Relaxed surfaces of NbFeGe2 (Pbam)

Miller indices refer to the conventional cell with roughly a = 9.1 Å, b = 10.0 Å, c = 7.8 Å. A slab's termination, or an adsorbate's site, needn't be the most stable one. Unless it was free, the lattice is the bulk crystal's, which may come from another functional.

A (001) slab (24 Fe, 48 Ge and 24 Nb atoms, net moment 2.9 μB), relaxed in r2SCAN with the first 36 atoms held:
96
Lattice="9.0787 0 0 0 9.8575 0 0 0 29.2842" pbc="T T F"
Fe 0 0 13.283
Nb 6.082 0.444 13.258
Fe 8.345 2.424 13.298
Fe 3.805 2.505 13.298
Nb 1.543 4.485 13.258
Fe 4.539 4.929 13.283
Nb 7.536 5.373 13.258
Fe 0.734 7.434 13.298
Fe 5.273 7.352 13.298
Nb 2.996 9.414 13.258
Ge 1.564 1.807 14.015
Ge 6.104 3.121 14.015
Ge 2.975 6.736 14.015
Ge 7.514 8.05 14.015
Ge 7.881 0.926 15.269
Ge 4.216 1.203 15.269
Ge 8.755 3.726 15.269
Ge 3.341 4.003 15.269
Ge 5.737 5.854 15.269
Ge 0.323 6.132 15.269
Ge 4.863 8.655 15.269
Ge 1.198 8.932 15.269
Ge 1.564 1.807 16.522
Ge 6.104 3.121 16.522
Ge 2.975 6.736 16.522
Ge 7.514 8.05 16.522
Fe 8.345 2.424 17.239
Fe 3.805 2.505 17.239
Fe 0.734 7.434 17.239
Fe 5.273 7.352 17.239
Fe 0 0 17.254
Nb 6.082 0.444 17.279
Nb 1.543 4.485 17.279
Fe 4.539 4.929 17.254
Nb 7.536 5.373 17.279
Nb 2.996 9.414 17.279
Ge 7.512 1.073 7.242
Ge 4.794 1.266 7.164
Ge 0.255 3.662 7.164
Ge 2.973 3.856 7.242
Ge 6.106 6.002 7.242
Ge 8.824 6.195 7.164
Ge 4.285 8.591 7.164
Ge 1.567 8.785 7.242
Ge 1.65 1.793 8.601
Ge 6.189 3.135 8.601
Ge 2.889 6.722 8.601
Ge 7.429 8.064 8.601
Fe 0 0 9.162
Fe 3.875 2.473 9.247
Fe 8.414 2.456 9.247
Fe 4.539 4.929 9.162
Fe 0.665 7.402 9.247
Fe 5.204 7.385 9.247
Nb 6.07 0.409 9.57
Nb 1.531 4.52 9.57
Nb 7.548 5.338 9.57
Nb 3.009 9.448 9.57
Ge 7.974 0.984 11.29
Ge 4.19 1.231 11.341
Nb 1.568 1.817 11.32
Nb 6.107 3.112 11.32
Ge 8.729 3.698 11.341
Ge 3.435 3.945 11.29
Ge 5.644 5.912 11.29
Ge 0.349 6.16 11.341
Nb 2.971 6.746 11.32
Nb 7.511 8.041 11.32
Ge 4.889 8.626 11.341
Ge 1.105 8.874 11.29
Ge 7.948 1.007 19.217
Ge 4.169 1.201 19.198
Nb 1.534 1.799 19.231
Nb 6.074 3.13 19.231
Ge 8.708 3.728 19.198
Ge 3.408 3.922 19.217
Ge 5.67 5.936 19.217
Ge 0.371 6.129 19.198
Nb 3.005 6.727 19.231
Nb 7.544 8.059 19.231
Ge 4.91 8.657 19.198
Ge 1.131 8.851 19.217
Nb 6.118 0.487 20.954
Nb 1.579 4.442 20.954
Nb 7.5 5.416 20.954
Nb 2.96 9.371 20.954
Fe 0 0 21.264
Fe 3.897 2.443 21.291
Fe 8.437 2.486 21.291
Fe 4.539 4.929 21.264
Fe 0.642 7.372 21.291
Fe 5.181 7.415 21.291
Ge 1.651 1.779 21.974
Ge 6.191 3.15 21.974
Ge 2.888 6.707 21.974
Ge 7.427 8.079 21.974
